Relaxed structures: P63mc AlN(10-10) on Pm-3m CsAu(100)

7 cells of AlN(10-10) on 6 of CsAu(100), with [1-21-3] along [011]; the film is strained by +1.7% and −3.1% in the plane and +0.5% along its normal. The learned potential PET-MAD placed the film on the substrate, for up to three pairs of terminations. DFT then relaxed up to 6 Å on each side of the interface, with the rest of the substrate held and the rest of the film rigid, and the same atoms of each slab alone.

The interface (98 Al, 36 Au, 36 Cs and 98 N atoms), relaxed in r2SCAN+rVV10:
268
Lattice="4.2097 4.2097 0 -12.6293 12.6293 0 0 0 56" pbc="T T F"
Au 2.094 2.104 6.534
Au -2.116 6.314 6.534
Au -6.326 10.524 6.534
Cs 0.005 4.213 8.241
Cs 4.209 4.207 8.244
Cs -4.205 8.423 8.241
Cs -0.001 8.416 8.244
Cs -8.414 12.633 8.241
Cs -4.211 12.626 8.244
Au 2.099 6.317 10.315
Au -2.111 10.527 10.315
Au -6.321 14.736 10.315
Au 2.099 2.104 10.416
Au -2.111 6.313 10.416
Au -6.32 10.523 10.416
Cs 0 0 12.438
Cs -4.21 4.21 12.438
Cs 0 4.21 12.438
Cs -8.419 8.419 12.438
Cs -4.21 8.419 12.438
Cs -8.419 12.629 12.438
Au -2.105 2.105 14.543
Au 2.105 2.105 14.543
Au -6.315 6.315 14.543
Au -2.105 6.315 14.543
Au -10.524 10.524 14.543
Au -6.315 10.524 14.543
Cs 0 0 16.648
Cs -4.21 4.21 16.648
Cs 0 4.21 16.648
Cs -8.419 8.419 16.648
Cs -4.21 8.419 16.648
Cs -8.419 12.629 16.648
Au -2.105 2.105 18.753
Au 2.105 2.105 18.753
Au -6.315 6.315 18.753
Au -2.105 6.315 18.753
Au -10.524 10.524 18.753
Au -6.315 10.524 18.753
Cs 0 0 20.858
Cs -4.21 4.21 20.858
Cs 0 4.21 20.858
Cs -8.419 8.419 20.858
Cs -4.21 8.419 20.858
Cs -8.419 12.629 20.858
Au -2.105 2.105 22.962
Au 2.105 2.105 22.962
Au -6.315 6.315 22.962
Au -2.105 6.315 22.962
Au -10.524 10.524 22.962
Au -6.315 10.524 22.962
Cs 0 0 25.067
Cs -4.21 4.21 25.067
Cs 0 4.21 25.067
Cs -8.419 8.419 25.067
Cs -4.21 8.419 25.067
Cs -8.419 12.629 25.067
Au -10.462 10.544 26.896
Au -2.191 10.081 27.117
Au -1.835 2.081 27.357
Au -7.707 10.416 27.633
Au -2.294 7.207 27.707
Au 2.781 3.55 28.194
Cs -4.883 11.088 29.312
Cs -3.742 4.426 29.383
Cs -11.018 13.106 29.43
Cs -0.145 4.834 29.588
Cs -5.652 7.59 29.857
Cs -7.334 13.652 29.885
Au -1.374 1.628 30.099
Au -2.62 8.388 30.229
Au -8.12 10.133 30.313
N 0.824 4.332 32.422
Al 2.562 4.841 32.427
N -4.547 6.166 32.38
N 0.244 7.347 32.377
N -5.174 9.154 32.41
N -10.619 10.94 32.414
N -5.773 12.167 32.388
N -11.175 13.959 32.408
Al -2.829 6.668 32.544
Al -8.26 8.479 32.545
Al -3.405 9.534 32.469
Al -8.853 11.307 32.529
Al -2.232 3.521 32.604
Al -9.505 14.416 32.743
Al 0.556 2.719 33.233
N -1.867 5.239 33.23
Al -0.024 5.718 33.236
Al -0.612 8.743 33.227
Al -6.028 10.537 33.244
N -3.066 11.25 33.203
Al -11.462 12.334 33.242
Al -5.438 7.531 33.252
N -8.475 13.01 33.268
Al -6.642 13.524 33.27
N -9.091 16.102 33.284
N -1.256 2.208 33.381
N -2.437 8.256 33.392
N -7.86 10.052 33.428
Al -1.874 2.092 35.145
N 1.13 2.834 35.087
Al 2.939 3.336 35.12
N -4.272 4.644 35.078
Al -2.456 5.117 35.103
N 0.506 5.84 35.091
N -4.899 7.64 35.09
Al -3.071 8.12 35.146
N -5.473 10.656 35.087
Al -3.652 11.119 35.081
N -10.905 12.451 35.088
Al -9.077 12.899 35.127
N -6.105 13.651 35.104
Al -8.485 9.91 35.17
Al 0.862 1.21 35.995
N -1.585 3.738 36.01
Al 0.25 4.209 35.993
N 3.237 4.939 36.028
Al -5.154 6.011 35.995
N -2.18 6.738 36.015
Al -0.347 7.227 35.993
N -7.588 8.528 36.017
Al -5.758 9.026 35.994
N -2.781 9.755 36.013
N -8.191 11.549 36.03
Al -6.352 12.018 36.002
N -8.807 14.557 35.989
Al -6.972 15.035 35.999
Al -2.159 3.606 37.802
N 0.821 4.335 37.796
Al 2.652 4.809 37.802
N -4.592 6.139 37.796
Al -2.76 6.613 37.802
N 0.219 7.342 37.796
Al -8.173 8.417 37.802
N -5.193 9.146 37.796
Al -3.362 9.62 37.802
N -10.606 10.95 37.796
Al -8.774 11.424 37.802
N -5.795 12.153 37.796
N -11.207 13.957 37.796
Al -9.376 14.431 37.802
N -1.285 2.23 38.715
Al 0.547 2.704 38.709
N -1.886 5.237 38.715
Al -0.054 5.71 38.709
Al -5.467 7.515 38.709
N -2.487 8.244 38.715
Al -0.656 8.717 38.709
N -7.9 10.048 38.715
Al -6.068 10.522 38.709
N -3.089 11.251 38.715
Al -11.481 12.326 38.709
N -8.501 13.055 38.715
Al -6.67 13.529 38.709
N -9.103 16.062 38.715
Al -1.858 2.103 40.502
N 1.121 2.831 40.496
Al 2.953 3.305 40.502
N -4.291 4.635 40.496
Al -2.46 5.109 40.502
N 0.52 5.838 40.496
N -4.892 7.642 40.496
Al -3.061 8.116 40.502
Al -8.474 9.921 40.502
N -5.494 10.649 40.496
Al -3.662 11.123 40.502
N -10.906 12.454 40.496
Al -9.075 12.927 40.502
N -6.095 13.656 40.496
Al 0.848 1.2 41.409
N -1.585 3.734 41.415
Al 0.246 4.207 41.409
N 3.226 4.936 41.415
Al -5.166 6.011 41.409
N -2.187 6.741 41.415
Al -0.355 7.214 41.409
N -7.599 8.545 41.415
Al -5.768 9.018 41.409
N -2.788 9.748 41.415
N -8.201 11.552 41.415
Al -6.369 12.025 41.409
N -8.802 14.559 41.415
Al -6.97 15.032 41.409
Al -2.159 3.606 43.203
N 0.821 4.335 43.197
Al 2.652 4.809 43.203
N -4.592 6.139 43.197
Al -2.76 6.613 43.203
N 0.219 7.342 43.197
Al -8.173 8.417 43.203
N -5.193 9.146 43.197
Al -3.362 9.62 43.203
N -10.606 10.95 43.197
Al -8.774 11.424 43.203
N -5.795 12.153 43.197
N -11.207 13.957 43.197
Al -9.376 14.431 43.203
N -1.285 2.23 44.115
Al 0.547 2.704 44.109
N -1.886 5.237 44.115
Al -0.054 5.71 44.109
Al -5.467 7.515 44.109
N -2.487 8.244 44.115
Al -0.656 8.717 44.109
N -7.9 10.048 44.115
Al -6.068 10.522 44.109
N -3.089 11.251 44.115
Al -11.481 12.326 44.109
N -8.501 13.055 44.115
Al -6.67 13.529 44.109
N -9.103 16.062 44.115
Al -1.847 2.105 45.91
N 1.129 2.831 45.899
Al 2.964 3.308 45.91
N -4.284 4.635 45.899
Al -2.448 5.112 45.91
N 0.527 5.838 45.899
N -4.885 7.642 45.899
Al -3.05 8.119 45.91
Al -8.462 9.923 45.91
N -5.487 10.649 45.899
Al -3.651 11.126 45.91
N -10.899 12.453 45.899
Al -9.064 12.93 45.91
N -6.088 13.656 45.899
Al 0.835 1.197 46.767
N -1.585 3.733 46.81
Al 0.233 4.204 46.767
N 3.226 4.936 46.81
Al -5.179 6.008 46.767
N -2.187 6.74 46.81
Al -0.368 7.211 46.767
N -7.599 8.544 46.81
Al -5.78 9.015 46.767
N -2.788 9.747 46.81
N -8.2 11.551 46.81
Al -6.382 12.022 46.767
N -8.802 14.558 46.81
Al -6.983 15.029 46.767
N 0.851 4.33 48.604
N -4.561 6.135 48.604
N 0.25 7.337 48.604
N -5.163 9.142 48.604
N -10.575 10.946 48.604
N -5.764 12.149 48.604
N -11.177 13.953 48.604
Al -2.132 3.613 48.678
Al 2.679 4.816 48.678
Al -2.733 6.62 48.678
Al -8.146 8.425 48.678
Al -3.335 9.627 48.678
Al -8.747 11.431 48.678
Al -9.349 14.438 48.678
Al 0.427 2.674 49.261
Al -0.174 5.681 49.261
Al -5.587 7.485 49.261
Al -0.776 8.688 49.261
Al -6.188 10.492 49.261
Al -11.601 12.296 49.261
Al -6.789 13.499 49.261
N -1.262 2.231 49.467
N -1.863 5.238 49.467
N -2.464 8.245 49.467
N -7.877 10.049 49.467
N -3.066 11.252 49.467
N -8.478 13.056 49.467
N -9.08 16.063 49.467

The strained slab of P63mc AlN(10-10) alone (98 Al and 98 N atoms), relaxed in r2SCAN+rVV10:
196
Lattice="4.2097 4.2097 0 -12.6293 12.6293 0 0 0 30.24" pbc="T T F"
N 0.851 4.32 6.595
N -4.562 6.124 6.595
N 0.249 7.327 6.595
N -5.163 9.131 6.595
N -10.576 10.935 6.595
N -5.765 12.138 6.595
N -11.177 13.942 6.595
Al -2.272 3.556 6.808
Al 2.539 4.759 6.808
Al -2.873 6.563 6.808
Al -8.286 8.367 6.808
Al -3.475 9.57 6.808
Al -8.887 11.374 6.808
Al -9.489 14.381 6.808
Al 0.582 2.696 7.387
Al -0.019 5.703 7.387
Al -5.431 7.507 7.387
Al -0.62 8.71 7.387
Al -6.033 10.514 7.387
Al -11.445 12.318 7.387
Al -6.634 13.521 7.387
N -1.246 2.207 7.472
N -1.847 5.214 7.472
N -2.448 8.221 7.472
N -7.861 10.025 7.472
N -3.05 11.228 7.472
N -8.462 13.032 7.472
N -9.064 16.039 7.472
Al -1.86 2.081 9.301
N 1.131 2.813 9.258
Al 2.951 3.284 9.301
N -4.281 4.617 9.258
Al -2.461 5.088 9.301
N 0.53 5.82 9.258
N -4.883 7.624 9.258
Al -3.063 8.095 9.301
Al -8.475 9.899 9.301
N -5.484 10.631 9.258
Al -3.664 11.102 9.301
N -10.897 12.435 9.258
Al -9.077 12.906 9.301
N -6.085 13.638 9.258
Al 0.868 1.186 10.157
N -1.57 3.713 10.177
Al 0.266 4.193 10.157
N 3.241 4.916 10.177
Al -5.146 5.997 10.157
N -2.172 6.72 10.177
Al -0.335 7.2 10.157
N -7.584 8.525 10.177
Al -5.748 9.004 10.157
N -2.773 9.727 10.177
N -8.185 11.532 10.177
Al -6.349 12.011 10.157
N -8.787 14.539 10.177
Al -6.95 15.018 10.157
Al -2.151 3.587 11.967
N 0.828 4.316 11.961
Al 2.66 4.79 11.967
N -4.584 6.12 11.961
Al -2.753 6.594 11.967
N 0.227 7.323 11.961
Al -8.165 8.398 11.967
N -5.185 9.127 11.961
Al -3.354 9.601 11.967
N -10.598 10.931 11.961
Al -8.767 11.405 11.967
N -5.787 12.134 11.961
N -11.2 13.938 11.961
Al -9.368 14.412 11.967
N -1.277 2.211 12.879
Al 0.555 2.685 12.873
N -1.878 5.218 12.879
Al -0.047 5.692 12.873
Al -5.459 7.496 12.873
N -2.48 8.225 12.879
Al -0.648 8.699 12.873
N -7.892 10.029 12.879
Al -6.061 10.503 12.873
N -3.081 11.232 12.879
Al -11.473 12.307 12.873
N -8.494 13.037 12.879
Al -6.662 13.51 12.873
N -9.095 16.043 12.879
Al -1.851 2.084 14.667
N 1.129 2.812 14.661
Al 2.961 3.286 14.667
N -4.283 4.617 14.661
Al -2.452 5.091 14.667
N 0.528 5.819 14.661
N -4.885 7.623 14.661
Al -3.053 8.098 14.667
Al -8.466 9.902 14.667
N -5.486 10.63 14.661
Al -3.655 11.105 14.667
N -10.899 12.435 14.661
Al -9.067 12.909 14.667
N -6.088 13.637 14.661
Al 0.855 1.181 15.573
N -1.578 3.715 15.579
Al 0.254 4.188 15.573
N 3.233 4.918 15.579
Al -5.159 5.992 15.573
N -2.179 6.722 15.579
Al -0.347 7.195 15.573
N -7.592 8.526 15.579
Al -5.76 8.999 15.573
N -2.78 9.729 15.579
N -8.193 11.533 15.579
Al -6.361 12.006 15.573
N -8.794 14.54 15.579
Al -6.963 15.013 15.573
Al -2.151 3.587 17.367
N 0.828 4.316 17.361
Al 2.66 4.79 17.367
N -4.584 6.12 17.361
Al -2.753 6.594 17.367
N 0.227 7.323 17.361
Al -8.165 8.398 17.367
N -5.185 9.127 17.361
Al -3.354 9.601 17.367
N -10.598 10.931 17.361
Al -8.767 11.405 17.367
N -5.787 12.134 17.361
N -11.2 13.938 17.361
Al -9.368 14.412 17.367
N -1.277 2.211 18.279
Al 0.555 2.685 18.274
N -1.878 5.218 18.279
Al -0.047 5.692 18.274
Al -5.459 7.496 18.274
N -2.48 8.225 18.279
Al -0.648 8.699 18.274
N -7.892 10.029 18.279
Al -6.061 10.503 18.274
N -3.081 11.232 18.279
Al -11.473 12.307 18.274
N -8.494 13.037 18.279
Al -6.662 13.51 18.274
N -9.095 16.043 18.279
Al -1.839 2.087 20.074
N 1.136 2.812 20.063
Al 2.972 3.289 20.074
N -4.276 4.616 20.063
Al -2.441 5.093 20.074
N 0.535 5.819 20.063
N -4.878 7.623 20.063
Al -3.042 8.1 20.074
Al -8.455 9.905 20.074
N -5.479 10.63 20.063
Al -3.644 11.107 20.074
N -10.892 12.434 20.063
Al -9.056 12.912 20.074
N -6.08 13.637 20.063
Al 0.842 1.178 20.931
Al 0.241 4.185 20.931
Al -5.171 5.989 20.931
Al -0.36 7.192 20.931
Al -5.773 8.996 20.931
Al -6.374 12.003 20.931
Al -6.976 15.01 20.931
N -1.577 3.714 20.974
N 3.234 4.917 20.974
N -2.179 6.721 20.974
N -7.591 8.525 20.974
N -2.78 9.728 20.974
N -8.193 11.532 20.974
N -8.794 14.539 20.974
Al -2.124 3.595 22.842
N 0.859 4.312 22.768
Al 2.687 4.797 22.842
N -4.554 6.116 22.768
Al -2.726 6.602 22.842
N 0.257 7.319 22.768
Al -8.138 8.406 22.842
N -5.155 9.123 22.768
Al -3.327 9.609 22.842
N -10.568 10.927 22.768
Al -8.74 11.413 22.842
N -5.756 12.13 22.768
N -11.169 13.934 22.768
Al -9.341 14.42 22.842
Al 0.435 2.655 23.425
Al -0.166 5.662 23.425
Al -5.579 7.466 23.425
Al -0.768 8.669 23.425
Al -6.18 10.473 23.425
Al -11.593 12.277 23.425
Al -6.782 13.48 23.425
N -1.254 2.212 23.631
N -1.855 5.219 23.631
N -2.457 8.226 23.631
N -7.869 10.03 23.631
N -3.058 11.233 23.631
N -8.471 13.037 23.631
N -9.072 16.044 23.631

The interface (98 Al, 36 Au, 36 Cs and 98 N atoms), relaxed in r2SCAN+rVV10:
268
Lattice="4.2097 4.2097 0 -12.6293 12.6293 0 0 0 57.6" pbc="T T F"
Cs -4.191 4.191 6.512
Cs -8.401 8.401 6.512
Cs -12.611 12.61 6.512
Au -2.093 2.095 8.383
Au 2.098 2.116 8.382
Au -6.303 6.305 8.383
Au -2.112 6.326 8.382
Au -10.513 10.515 8.383
Au -6.322 10.535 8.382
Cs 0.002 4.21 10.314
Cs -4.208 8.42 10.314
Cs -8.418 12.63 10.314
Cs -4.203 4.207 10.502
Cs -8.413 8.416 10.502
Cs -12.623 12.626 10.502
Au -2.105 2.105 12.471
Au 2.105 2.105 12.471
Au -6.315 6.315 12.471
Au -2.105 6.315 12.471
Au -10.524 10.524 12.471
Au -6.315 10.524 12.471
Cs 0 0 14.576
Cs -4.21 4.21 14.576
Cs 0 4.21 14.576
Cs -8.419 8.419 14.576
Cs -4.21 8.419 14.576
Cs -8.419 12.629 14.576
Au -2.105 2.105 16.681
Au 2.105 2.105 16.681
Au -6.315 6.315 16.681
Au -2.105 6.315 16.681
Au -10.524 10.524 16.681
Au -6.315 10.524 16.681
Cs 0 0 18.785
Cs -4.21 4.21 18.785
Cs 0 4.21 18.785
Cs -8.419 8.419 18.785
Cs -4.21 8.419 18.785
Cs -8.419 12.629 18.785
Au -2.105 2.105 20.89
Au 2.105 2.105 20.89
Au -6.315 6.315 20.89
Au -2.105 6.315 20.89
Au -10.524 10.524 20.89
Au -6.315 10.524 20.89
Cs 0 0 22.995
Cs -4.21 4.21 22.995
Cs 0 4.21 22.995
Cs -8.419 8.419 22.995
Cs -4.21 8.419 22.995
Cs -8.419 12.629 22.995
Au -2.105 2.105 25.1
Au 2.105 2.105 25.1
Au -6.315 6.315 25.1
Au -2.105 6.315 25.1
Au -10.524 10.524 25.1
Au -6.315 10.524 25.1
Cs -4.316 8.477 27.004
Cs -0.089 4.083 27.102
Cs -8.486 12.669 27.188
Cs -4.255 12.668 27.192
Cs 0.027 8.282 27.437
Cs -12.567 12.687 27.644
Au -6.275 10.463 29.201
Au -6.224 14.492 29.286
Au -2.705 6.883 29.449
Au 1.638 5.632 29.515
Au 1.848 2.713 29.729
Cs -1.269 4.228 31.051
Cs -3.139 10.405 31.103
Cs -8.554 12.605 31.088
Au -4.102 6.906 31.818
N -0.969 3.073 33.885
N 3.806 4.252 33.898
Al -4.671 5.396 33.898
N -1.585 6.056 33.867
N -7.018 7.815 33.853
Al -5.24 8.174 33.886
N -2.182 9.063 33.871
N -7.62 10.869 33.859
N -8.201 13.863 33.883
Al 0.728 3.505 34.12
Al 0.091 6.535 34.109
Al -5.909 11.266 34.108
Al -11.348 13.115 34.111
Al -6.505 14.302 34.124
Al -1.262 1.443 34.683
N -3.697 3.991 34.715
Al -1.872 4.45 34.702
Al -2.482 7.449 34.682
Al -7.844 9.208 34.658
N -4.902 9.884 34.703
Al -3.062 10.415 34.706
Al -8.467 12.239 34.718
Al -9.077 15.254 34.687
N 1.729 2.135 34.776
N 1.123 5.172 34.766
N -10.305 11.764 34.76
N -5.489 12.942 34.759
N -4.289 6.94 34.879
N -1.901 7.558 36.547
N -7.332 9.346 36.534
N -0.712 1.548 36.551
Al 1.105 2.015 36.605
N -1.314 4.554 36.552
Al 0.502 5.037 36.6
Al -4.92 6.81 36.604
Al -0.098 8.061 36.559
Al -5.495 9.782 36.552
N -2.538 10.545 36.563
Al -10.918 11.631 36.603
N -7.926 12.363 36.556
Al -6.094 12.821 36.597
N -8.527 15.371 36.55
Al -1.587 2.929 37.455
N 1.396 3.651 37.468
Al 3.232 4.128 37.452
N -4.014 5.446 37.489
Al -2.188 5.941 37.452
N 0.791 6.668 37.461
Al -7.597 7.718 37.451
N -4.624 8.444 37.488
Al -2.789 8.918 37.456
N -10.026 10.253 37.467
Al -8.18 10.723 37.452
N -5.227 11.435 37.458
N -10.63 13.265 37.471
Al -8.792 13.744 37.458
N -1.016 3.041 39.255
Al 0.815 3.515 39.261
N 3.795 4.244 39.255
Al -4.597 5.319 39.261
N -1.618 6.048 39.255
Al 0.214 6.522 39.261
N -7.03 7.852 39.255
Al -5.199 8.326 39.261
N -2.219 9.055 39.255
N -7.632 10.859 39.255
Al -5.8 11.333 39.261
Al -11.213 13.137 39.261
N -8.233 13.866 39.255
Al -6.402 14.34 39.261
Al -1.29 1.41 40.168
N 1.69 2.139 40.173
N -3.723 3.943 40.173
Al -1.891 4.417 40.168
N 1.088 5.146 40.173
N -4.324 6.95 40.173
Al -2.493 7.424 40.168
Al -7.905 9.228 40.168
N -4.926 9.957 40.173
Al -3.094 10.431 40.168
N -10.338 11.761 40.173
Al -8.507 12.235 40.168
N -5.527 12.964 40.173
Al -9.108 15.242 40.168
N -0.716 1.537 41.955
Al 1.116 2.011 41.961
N -1.317 4.544 41.955
Al 0.514 5.018 41.961
Al -4.898 6.823 41.961
N -1.918 7.551 41.955
Al -0.087 8.025 41.961
N -7.331 9.355 41.955
Al -5.499 9.829 41.961
N -2.52 10.558 41.955
Al -10.912 11.634 41.961
N -7.932 12.362 41.955
Al -6.101 12.836 41.961
N -8.534 15.369 41.955
Al -1.591 2.913 42.868
N 1.389 3.643 42.874
Al 3.22 4.116 42.868
N -4.024 5.447 42.874
Al -2.192 5.92 42.868
N 0.787 6.65 42.874
Al -7.605 7.724 42.868
N -4.625 8.454 42.874
Al -2.793 8.927 42.868
N -10.038 10.258 42.874
Al -8.206 10.731 42.868
N -5.227 11.461 42.874
N -10.639 13.265 42.874
Al -8.807 13.738 42.868
N -1.016 3.041 44.656
Al 0.815 3.515 44.662
N 3.795 4.244 44.656
Al -4.597 5.319 44.662
N -1.618 6.048 44.656
Al 0.214 6.522 44.662
N -7.03 7.852 44.656
Al -5.199 8.326 44.662
N -2.219 9.055 44.656
N -7.632 10.859 44.656
Al -5.8 11.333 44.662
Al -11.213 13.137 44.662
N -8.233 13.866 44.656
Al -6.402 14.34 44.662
Al -1.29 1.41 45.568
N 1.69 2.139 45.574
N -3.723 3.943 45.574
Al -1.891 4.417 45.568
N 1.088 5.146 45.574
N -4.324 6.95 45.574
Al -2.493 7.424 45.568
Al -7.905 9.228 45.568
N -4.926 9.957 45.574
Al -3.094 10.431 45.568
N -10.338 11.761 45.574
Al -8.507 12.235 45.568
N -5.527 12.964 45.574
Al -9.108 15.242 45.568
N -0.708 1.537 47.358
Al 1.127 2.014 47.369
N -1.31 4.544 47.358
Al 0.526 5.021 47.369
Al -4.887 6.825 47.369
N -1.911 7.551 47.358
Al -0.076 8.028 47.369
N -7.324 9.355 47.358
Al -5.488 9.832 47.369
N -2.513 10.558 47.358
Al -10.901 11.637 47.369
N -7.925 12.362 47.358
Al -6.09 12.839 47.369
N -8.526 15.369 47.358
Al -1.604 2.91 48.226
Al 3.208 4.113 48.226
Al -2.205 5.917 48.226
Al -7.618 7.721 48.226
Al -2.806 8.924 48.226
Al -8.219 10.728 48.226
Al -8.82 13.735 48.226
N 1.389 3.642 48.269
N -4.024 5.446 48.269
N 0.788 6.649 48.269
N -4.625 8.453 48.269
N -10.037 10.257 48.269
N -5.226 11.46 48.269
N -10.639 13.264 48.269
N -0.986 3.037 50.063
Al 0.842 3.522 50.136
N 3.825 4.239 50.063
Al -4.571 5.327 50.136
N -1.587 6.043 50.063
Al 0.241 6.529 50.136
N -7 7.848 50.063
Al -5.172 8.334 50.136
N -2.189 9.05 50.063
N -7.601 10.855 50.063
Al -5.773 11.341 50.136
Al -11.186 13.145 50.136
N -8.203 13.862 50.063
Al -6.375 14.348 50.136
Al -2.011 4.387 50.719
Al 2.8 5.59 50.719
Al -2.613 7.394 50.719
Al -8.025 9.198 50.719
Al -3.214 10.401 50.719
Al -8.627 12.205 50.719
Al -9.228 15.212 50.719
N 1.712 2.14 50.926
N -3.7 3.944 50.926
N 1.111 5.147 50.926
N -4.302 6.951 50.926
N -4.903 9.958 50.926
N -10.315 11.762 50.926
N -5.504 12.965 50.926
